Relaxed structures: R-3m Sb2Te3(0001) on Fm-3m RaF2(111)

1 cell of Sb2Te3(0001) on 1 of RaF2(111), with [2-1-10] along [10-1]; the film is strained by +4.9% and +4.9% in the plane and −7.4% along its normal. The learned potential PET-MAD placed the film on the substrate, for up to three pairs of terminations. DFT then relaxed up to 6 Å on each side of the interface, with the rest of the substrate held and the rest of the film rigid, and the same atoms of each slab alone.

The interface (10 F, 5 Ra, 6 Sb and 9 Te atoms), relaxed in r2SCAN+rVV10:
30
Lattice="4.4937 0 0 -2.2469 3.8917 0 0 0 60.48" pbc="T T F"
F 2.235 1.289 7.713
Ra -0.015 2.587 8.468
F 2.237 3.886 9.486
F 0.002 2.597 11.241
Ra 0 0 12.252
F 2.247 1.297 13.169
F 0 0 15.003
Ra 2.247 1.297 15.921
F 0 2.594 16.838
F 2.247 1.297 18.672
Ra 0 2.594 19.593
F 0.001 0 20.557
F 0.002 2.596 22.305
Ra 0.002 0.002 23.262
F 2.249 1.299 24.095
Te 0.006 2.596 26.51
Sb 0 0.004 28.126
Te 2.255 1.298 30.027
Sb -0.007 2.603 31.921
Te 4.487 0.01 33.515
Te 2.24 1.309 36.199
Sb -0.007 2.603 37.795
Te 4.487 0.011 39.659
Sb 2.24 1.305 41.527
Te -0.007 2.605 43.121
Te -0.007 0.011 45.805
Sb 2.24 1.306 47.401
Te -0.009 2.606 49.274
Sb 4.486 0.009 51.17
Te 2.241 1.311 52.757

The strained slab of R-3m Sb2Te3(0001) alone (6 Sb and 9 Te atoms), relaxed in r2SCAN+rVV10:
15
Lattice="4.4937 0 0 -2.2469 3.8917 0 0 0 40.32" pbc="T T F"
Te 0.008 2.606 7.063
Sb 0.004 0.016 8.653
Te 2.255 1.31 10.545
Sb 0.004 2.601 12.421
Te 0.004 0.009 14.016
Te 2.251 1.307 16.7
Sb 0.004 2.602 18.296
Te 0.004 0.009 20.16
Sb 2.251 1.304 22.027
Te 0.004 2.603 23.622
Te 0.004 0.01 26.305
Sb 2.251 1.304 27.902
Te 0.003 2.604 29.774
Sb 0.004 0.007 31.67
Te 2.253 1.309 33.257
